Relaxed surfaces of CsNb16Si4Te16 (I4/m)

Miller indices refer to the conventional cell with roughly a = 14.7 Å, c = 9.7 Å. A slab's termination, or an adsorbate's site, needn't be the most stable one. Unless it was free, the lattice is the bulk crystal's, which may come from another functional.

A (103) slab (4 Cs, 64 Nb, 16 Si and 64 Te atoms), relaxed in r2SCAN+rVV10 with the first 57 atoms held:
148
Lattice="14.704 0 0 -7.352 22.5817 0 0 0 30.2018" pbc="T T F"
Nb 5.16 0.693 12.79
Cs 0 0 12.942
Te 1.207 11.386 12.921
Te 6.145 11.196 12.964
Nb 2.191 21.889 13.094
Nb -1.06 9.706 13.295
Si 7.352 15.141 13.336
Te -3.523 20.833 13.326
Nb -0.711 20.441 13.412
Nb 2.052 8.735 13.499
Te 10.931 8.88 13.472
Te 1.783 19.148 13.696
Te 5.561 18.841 13.764
Te 3.773 6.521 13.99
Nb -2.052 6.664 13.954
Nb 8.061 17.541 14.049
Si 7.352 0.26 14.125
Te -3.836 17.142 14.137
Nb 1.06 5.697 14.175
Nb 5.16 16.095 14.367
Te -1.207 4.015 14.54
Te 8.559 4.205 14.499
Nb 9.544 14.707 14.672
Nb 6.292 2.523 14.864
Si 0 7.96 14.913
Te 3.836 13.66 14.902
Te 3.579 1.699 15.049
Nb 6.643 13.26 14.99
Nb 9.404 1.556 15.085
Te -1.783 11.654 15.342
Te 9.143 11.96 15.275
Nb -2.052 22.067 15.54
Nb 0.711 10.361 15.626
Te 3.773 21.922 15.567
Te 3.523 9.969 15.713
Si 7.352 15.661 15.703
Nb 1.06 21.096 15.744
Nb -2.191 8.913 15.945
Cs 7.352 8.22 16.097
Te -1.207 19.416 16.118
Te -6.145 19.606 16.075
Nb 2.191 7.527 16.249
Nb 6.292 17.926 16.449
Si 7.352 0.779 16.491
Te 11.181 6.471 16.481
Nb -0.711 6.079 16.567
Te 3.579 17.1 16.627
Nb -5.3 16.955 16.654
Te 5.561 4.48 16.918
Te 1.783 4.786 16.851
Te -3.579 14.741 17.145
Nb 5.3 14.884 17.109
Nb 8.061 3.18 17.204
Te 10.868 2.781 17.292
Si 0 8.48 17.28
Nb 8.412 13.917 17.33
Nb 5.16 1.734 17.522
Te 1.233 10.023 7.881
Te 11.15 7.746 8.387
Si 7.349 14.058 8.62
Nb -1.036 8.757 8.773
Te 3.547 5.34 8.91
Nb 2.134 7.694 9.019
Te 5.632 17.73 9.023
Te -3.853 16.001 9.412
Nb 8.071 16.402 9.351
Te 8.543 2.897 9.461
Te 13.461 3.058 9.471
Nb 12.555 5.661 9.484
Nb 1.037 4.588 9.713
Nb 5.235 15.04 9.655
Te 3.759 0.584 9.993
Si -0.003 6.84 9.973
Nb 9.468 13.626 9.977
Te 3.832 12.67 10.178
Nb 6.612 12.269 10.295
Nb 6.284 1.623 10.367
Te 3.617 20.854 10.5
Nb 9.491 0.589 10.595
Te -1.781 10.68 10.615
Te 9.05 10.923 10.553
Nb 0.724 9.261 10.892
Te 3.591 8.908 11.02
Cs -0.05 14.51 10.995
Si 7.352 14.614 11.034
Te -1.152 18.502 10.957
Nb -2.094 21.084 11.003
Nb -2.151 7.87 11.204
Nb 1.09 20.077 11.234
Te 8.609 18.512 11.265
Nb 2.147 6.455 11.518
Si 0.004 22.287 11.576
Nb 6.318 16.879 11.67
Nb -0.724 5.066 11.836
Te 11.109 5.441 11.814
Te 3.606 16.092 11.81
Nb 9.416 15.877 11.903
Te 5.541 3.507 12.231
Te 1.796 3.669 12.206
Te -3.613 13.64 12.386
Nb 5.287 13.85 12.357
Nb 8.06 2.1 12.468
Si -0.001 7.432 12.531
Te 10.943 1.792 12.619
Nb 8.392 12.848 12.572
Te 6.139 12.266 17.743
Te 1.261 12.404 17.705
Nb 9.483 0.339 17.859
Nb -1.027 10.762 18.031
Si 7.352 16.168 17.994
Te -3.608 21.855 18
Nb -0.732 21.524 18.145
Nb 2.073 9.754 18.261
Te 10.97 9.977 18.255
Cs -0.061 16.261 18.278
Te 1.779 20.103 18.417
Te 5.629 19.848 18.47
Nb -2.057 7.738 18.705
Nb 8.072 18.515 18.74
Te 3.755 7.524 18.795
Te -3.848 18.129 18.847
Nb 1.042 6.729 18.919
Si 7.323 1.348 19.042
Nb 5.234 17.145 19.046
Te -1.246 5.108 19.338
Nb 9.482 15.746 19.35
Nb 6.273 3.568 19.386
Nb 9.433 2.548 19.603
Te 8.517 5.141 19.611
Si 0.008 8.989 19.583
Te 3.863 14.769 19.607
Nb 6.642 14.368 19.663
Nb 5.195 0.463 20.016
Te 9.086 13.054 19.978
Te 3.763 2.793 20.144
Te -1.681 12.691 20.069
Nb 0.75 11.322 20.339
Nb 1.012 22.015 20.268
Te 3.513 10.925 20.445
Si 7.359 16.712 20.405
Nb -2.107 9.97 20.64
Te 10.867 0.47 20.678
Nb 2.126 8.554 20.959
Te -1.244 20.716 21.145
Te 11.235 7.592 21.195
Nb -0.703 7.193 21.26
Te 1.734 5.857 21.562
Si 0.013 9.529 22

A (312) slab (4 Cs, 64 Nb, 16 Si and 64 Te atoms), relaxed in r2SCAN+rVV10 with the first 84 atoms held:
148
Lattice="11.4706 0 0 3.286 27.2204 0 0 0 33.009" pbc="T T F"
Nb 10.664 1.08 12.711
Nb 2.852 11.972 12.739
Nb 6.573 14.691 12.712
Nb 10.231 25.582 12.74
Nb 5.788 1.071 13.238
Nb 8.415 3.013 13.212
Nb 13.163 14.686 13.243
Nb 4.327 16.618 13.206
Si 8.293 0.429 13.565
Si 4.201 14.04 13.565
Te 7.38 9.719 13.907
Te 3.288 23.328 13.906
Te 3.353 2.466 14.078
Te 7.869 5.751 14.058
Te 10.74 16.08 14.081
Te 3.776 19.369 14.051
Te 10.974 3.483 14.368
Nb 5.808 3.836 14.419
Nb 5.662 12.05 14.388
Te 11.967 12.402 14.438
Te 6.881 17.094 14.369
Nb 13.187 17.447 14.418
Cs 7.378 21.553 14.403
Nb 13.04 25.659 14.388
Te 7.875 26.012 14.437
Te 3.601 10.135 14.748
Te 8.118 13.419 14.728
Te 4.016 27.026 14.725
Te 10.98 23.737 14.755
Te 4.091 6.167 14.899
Te 11.469 19.778 14.9
Si 7.27 1.846 15.242
Si 3.178 15.456 15.242
Nb 9.778 1.199 15.563
Nb 3.055 12.873 15.594
Nb 5.682 14.814 15.569
Nb 10.43 26.488 15.6
Nb 4.898 1.195 16.094
Nb 8.619 3.914 16.067
Nb 12.277 14.805 16.095
Nb 4.525 17.524 16.066
Nb 3.739 3.91 16.598
Nb 6.373 5.841 16.561
Nb 11.12 17.515 16.592
Nb 13.747 19.457 16.567
Si 6.247 3.263 16.919
Si 2.154 16.873 16.919
Te 5.334 12.552 17.261
Te 12.712 26.162 17.261
Te 1.316 5.303 17.435
Te 5.822 8.592 17.406
Te 8.685 18.91 17.433
Te 13.201 22.195 17.413
Nb 7.708 1.273 17.742
Te 8.927 6.318 17.724
Nb 3.615 14.882 17.743
Te 4.836 19.927 17.723
Te 2.543 1.626 17.793
Nb 3.763 6.671 17.773
Cs 9.424 10.777 17.758
Te 9.921 15.235 17.792
Nb 11.141 20.28 17.773
Te 10.164 2.643 18.083
Te 13.027 12.961 18.11
Te 6.062 16.25 18.08
Te 8.934 26.579 18.103
Te 2.044 9.001 18.255
Te 9.423 22.611 18.254
Si 5.224 4.68 18.596
Si 12.602 18.29 18.596
Nb 5.101 2.097 18.949
Nb 7.728 4.038 18.923
Nb 3.64 17.643 18.917
Nb 12.476 15.712 18.955
Nb 2.853 4.029 19.45
Nb 6.572 6.748 19.421
Nb 10.23 17.639 19.449
Nb 2.48 20.358 19.421
Nb 1.696 6.739 19.947
Nb 4.323 8.68 19.921
Nb 11.705 22.285 19.916
Nb 9.071 20.354 19.953
Si 4.201 6.097 20.274
Si 11.579 19.707 20.274
Te 8.472 0.11 8.074
Te 4.394 13.692 8.069
Nb 10.39 0.365 10.004
Nb 3.598 11.965 10.027
Nb 6.301 13.979 10.006
Nb 10.966 25.591 10.029
Te 9.897 3.017 10.692
Te 12.719 13.245 10.729
Te 5.8 16.61 10.697
Te 8.619 26.871 10.733
Te 1.541 0.343 10.822
Te 2.955 9.405 10.791
Te 8.919 13.898 10.783
Te 10.244 23.073 10.864
Nb 7.877 0.969 11.087
Nb 3.777 14.582 11.093
Te 6.129 3.336 11.531
Te 2.046 16.933 11.538
Cs 2.001 4.988 11.717
Si 5.309 12.502 11.757
Si 12.69 26.105 11.752
Nb 5.044 10.126 12.445
Nb 7.668 12.072 12.407
Nb 12.415 23.734 12.44
Nb 3.575 25.689 12.414
Cs 14.632 27.184 20.476
Te 7.377 1.775 20.616
Te 3.28 15.392 20.609
Te 10.808 8.161 20.784
Te 3.802 11.358 20.782
Te 6.719 21.756 20.801
Te 11.174 24.975 20.794
Nb 5.649 4.104 21.106
Te 6.852 9.159 21.123
Nb 1.791 9.459 21.129
Nb 13.038 17.715 21.104
Te 2.757 22.786 21.124
Nb 9.16 23.058 21.129
Te 11.944 4.506 21.159
Te 7.865 18.118 21.166
Te 8.106 5.467 21.438
Te 4.022 19.084 21.435
Te 3.596 2.156 21.469
Te 10.987 15.784 21.464
Si 3.202 7.474 21.901
Si 10.583 21.08 21.902
Nb 3.024 4.944 22.313
Nb 5.673 6.868 22.293
Nb 10.415 18.548 22.312
Nb 13.058 20.485 22.291
Nb 0.867 6.881 22.768
Nb 4.492 9.511 22.763
Nb 8.25 20.48 22.778
Nb 11.872 23.111 22.769
Si 2.157 8.924 23.605
Si 9.535 22.527 23.606
Te 5.274 4.646 23.992
Te 12.666 18.264 23.992
Nb 3.596 6.958 24.378
Nb 10.977 20.565 24.381
Te 6.037 8.286 24.746
Te 1.57 5.06 24.77
Te 8.965 18.653 24.771
Te 13.422 21.9 24.75
